Relaxed structures: Mg2AlN2I

One point defect at a time was put into Mg2AlN2I: N vacancy; Mg-on-Al antisite; I vacancy. The perfect cell has 30 atoms. Its lattice was held, and the atoms relaxed.

A neutral N vacancy in Mg2AlN2I (I-4m2), 30-atom cell, spin-polarized, relaxed in r2SCAN (VASP):
29
Lattice="5.8561 1.952 -5.7471 5.8561 1.952 5.7471 1.952 -5.8561 5.7471" pbc="T T T"
Al 5.877 -0.039 -2.869
Mg 7.766 1.908 -2.913
N 5.856 1.952 -2.187
Mg 5.856 1.952 -0.127
Mg 5.855 -1.937 0.016
I 3.89 0.012 0.028
I 7.797 0.014 0.025
Mg 9.772 1.938 0
N 1.943 -2.005 2.164
N 9.669 -1.954 2.17
N 5.865 -1.899 2.164
N 9.851 1.954 2.17
Mg 5.898 -3.86 2.834
Al 3.904 -1.952 2.908
Al 7.787 -1.913 2.878
Mg 9.76 0 2.891
Mg 5.85 0.103 2.869
Al 8.02 1.977 2.882
N 3.944 -3.869 3.597
N 3.864 -0.035 3.597
N 7.82 -0.012 3.617
N 11.701 0.012 3.617
Mg 3.892 -3.89 5.747
I 5.856 1.952 5.668
I 5.867 -1.966 5.772
I 9.774 -1.964 5.776
Mg 7.809 -0.015 5.764
Al 5.645 -3.929 8.629
Mg 7.814 -2.055 8.616

A neutral N vacancy in Mg2AlN2I (I-4m2), 30-atom cell, spin-polarized, relaxed in PBEsol (VASP):
29
Lattice="5.871 1.957 -5.6815 5.871 1.957 5.6815 1.957 -5.871 5.6815" pbc="T T T"
Mg 7.787 1.915 -2.883
Al 5.894 -0.034 -2.832
N 5.871 1.957 -2.155
Mg 5.871 1.957 -0.088
Mg 5.872 -1.942 0.015
I 3.903 0.014 0.028
I 7.823 0.017 0.016
Mg 9.8 1.947 -0.001
N 1.952 -2.01 2.143
N 9.693 -1.96 2.143
N 5.876 -1.904 2.143
N 9.877 1.96 2.143
Mg 5.912 -3.872 2.798
Al 7.805 -1.923 2.85
Mg 9.785 0 2.835
Mg 5.865 0.103 2.824
Al 3.914 -1.957 2.878
Al 8.044 1.977 2.878
N 3.946 -3.9 3.547
N 3.882 -0.014 3.547
N 7.837 0.005 3.566
N 11.733 -0.005 3.566
I 5.871 1.957 5.599
Mg 3.899 -3.904 5.68
I 5.876 -1.974 5.698
I 9.796 -1.971 5.709
Mg 7.827 -0.015 5.696
Mg 7.834 -2.06 8.505
Al 5.655 -3.934 8.559

A neutral Mg-on-Al antisite in Mg2AlN2I (I-4m2), 30-atom cell, relaxed in r2SCAN (VASP):
{"group": "I-4", "cell": {"a": 8.73, "c": 11.494}, "sites": [["Al", "8g", 0.0975, 0.7018, 0.503], ["I", "2d", 0, 0.5, 0.75], ["I", "8g", 0.0958, 0.1963, 0.2438], ["Mg", "2a", 0, 0, 0], ["Mg", "2b", 0, 0, 0.5], ["Mg", "2c", 0, 0.5, 0.25], ["Mg", "8g", 0.0993, 0.6996, 0.0008], ["Mg", "8g", 0.1028, 0.205, 0.7497], ["N", "4f", 0, 0.5, 0.0649], ["N", "8g", 0.0966, 0.2008, 0.5629], ["N", "8g", 0.11, 0.2181, 0.9348]]}

A neutral Mg-on-Al antisite in Mg2AlN2I (I-4m2), 30-atom cell, relaxed in PBEsol (VASP):
{"group": "I-4", "cell": {"a": 8.752, "c": 11.363}, "sites": [["Al", "8g", 0.0974, 0.7015, 0.5027], ["I", "2d", 0, 0.5, 0.75], ["I", "8g", 0.096, 0.1964, 0.2445], ["Mg", "2a", 0, 0, 0], ["Mg", "2b", 0, 0, 0.5], ["Mg", "2c", 0, 0.5, 0.25], ["Mg", "8g", 0.0993, 0.7, 0.0008], ["Mg", "8g", 0.1028, 0.2048, 0.7496], ["N", "4f", 0, 0.5, 0.0645], ["N", "8g", 0.0971, 0.2006, 0.5626], ["N", "8g", 0.1096, 0.2178, 0.9349]]}

A neutral I vacancy in Mg2AlN2I (I-4m2), 30-atom cell, spin-polarized, relaxed in r2SCAN (VASP):
{"group": "I-4", "cell": {"a": 8.73, "c": 11.494}, "sites": [["Al", "2c", 0, 0.5, 0.25], ["Al", "8g", 0.0968, 0.192, 0.7528], ["I", "8g", 0.0942, 0.6973, 0.4989], ["Mg", "2b", 0, 0, 0.5], ["Mg", "2d", 0, 0.5, 0.75], ["Mg", "8g", 0.0927, 0.7262, 0.9992], ["Mg", "8g", 0.1033, 0.2003, 0.2538], ["N", "4e", 0, 0, 0.3126], ["N", "8g", 0.0902, 0.7075, 0.8141], ["N", "8g", 0.0978, 0.7056, 0.1875]]}

A neutral I vacancy in Mg2AlN2I (I-4m2), 30-atom cell, spin-polarized, relaxed in PBEsol (VASP):
{"group": "I-4", "cell": {"a": 8.752, "c": 11.363}, "sites": [["Al", "2c", 0, 0.5, 0.25], ["Al", "8g", 0.098, 0.1953, 0.7506], ["I", "8g", 0.093, 0.6966, 0.499], ["Mg", "2b", 0, 0, 0.5], ["Mg", "2d", 0, 0.5, 0.75], ["Mg", "8g", 0.0936, 0.7267, 0.9994], ["Mg", "8g", 0.1021, 0.2001, 0.2544], ["N", "4e", 0, 0, 0.3127], ["N", "8g", 0.0934, 0.7058, 0.8131], ["N", "8g", 0.0982, 0.7053, 0.1875]]}
